Relaxed crystal structures

Zn2NBr (Pna21), relaxed in HSE06:
{"group": "Pna2_1", "cell": {"a": 6.219, "b": 7.724, "c": 6.119}, "sites": [["Zn", "4a", 0.0075, 0.0116, 0], ["Zn", "4a", 0.1272, 0.6795, 0.2243], ["N", "4a", 0.07, 0.1274, 0.7386], ["Br", "4a", 0.0829, 0.6137, 0.7429]]}

Zn2HfTiN4 (Pm), relaxed in HSE06:
{"group": "Pm", "cell": {"a": 5.494, "b": 3.15, "c": 5.258, "beta": 89.68}, "sites": [["Ti", "1a", 0, 0, 0], ["Hf", "1b", 0.5058, 0.5, 0.0272], ["N", "1a", 0.3476, 0, 0.2713], ["N", "1b", 0.8504, 0.5, 0.2601], ["Zn", "1a", 0.6896, 0, 0.4645], ["Zn", "1b", 0.1715, 0.5, 0.4649], ["N", "1a", 0.6928, 0, 0.8319], ["N", "1b", 0.1631, 0.5, 0.838]]}

ZnTiN2 (P63mc), relaxed in HSE06:
{"group": "P6_3mc", "cell": {"a": 3.06, "c": 10.417}, "sites": [["Ti", "2b", "1/3", "2/3", 0], ["N", "2b", "1/3", "2/3", 0.621], ["Zn", "2a", 0, 0, 0.2254], ["N", "2a", 0, 0, 0.4119]]}

Zn2HfTiN4 (Pc), relaxed in HSE06:
{"group": "Pc", "cell": {"a": 5.258, "b": 6.353, "c": 5.452, "beta": 90.18}, "sites": [["Ti", "2a", 0, 0.8809, 0], ["Hf", "2a", 0.0225, 0.3711, -0.0134], ["N", "2a", 0.2575, 0.8781, 0.3107], ["N", "2a", 0.2686, 0.3761, 0.3124], ["Zn", "2a", 0.4611, 0.8792, 0.655], ["Zn", "2a", 0.4639, 0.3681, 0.6409], ["N", "2a", 0.8331, 0.887, 0.6598], ["N", "2a", 0.8317, 0.362, 0.6396]]}

Zn2ThSiN4 (I-42m), relaxed in HSE06:
{"group": "I-42m", "cell": {"a": 5.236, "c": 6.968}, "sites": [["Si", "2a", 0, 0, 0], ["Th", "2b", 0, 0, 0.5], ["Zn", "4d", 0, 0.5, 0.25], ["N", "8i", 0.1992, 0.1992, 0.1349]]}

ZnGeN2 (Pmc21), relaxed in HSE06:
{"group": "Pmc2_1", "cell": {"a": 3.107, "b": 5.621, "c": 5.193}, "sites": [["Zn", "2a", 0, 0.3346, 0], ["Ge", "2b", 0.5, 0.8418, 0.0008], ["N", "2a", 0, 0.3181, 0.3943], ["N", "2b", 0.5, 0.8564, 0.358]]}

Zn2TaN3 (R-3m), relaxed in HSE06:
{"group": "R-3m", "cell": {"a": 3.149, "c": 24.357}, "sites": [["Ta", "3a", 0, 0, 0], ["N", "3b", 0, 0, 0.5], ["N", "6c", 0, 0, 0.2903], ["Zn", "6c", 0, 0, 0.208]]}

Zn2BeMoN4 (Pmn21), relaxed in HSE06:
{"group": "Pmn2_1", "cell": {"a": 6.21, "b": 5.519, "c": 5.101}, "sites": [["Zn", "4b", 0.2507, 0.3323, 0.995], ["Be", "2a", 0, 0.168, 0.4941], ["Mo", "2a", 0, 0.8436, 0.993], ["N", "2a", 0, 0.8735, 0.3504], ["N", "2a", 0, 0.1437, 0.8406], ["N", "4b", 0.2446, 0.3141, 0.3952]]}
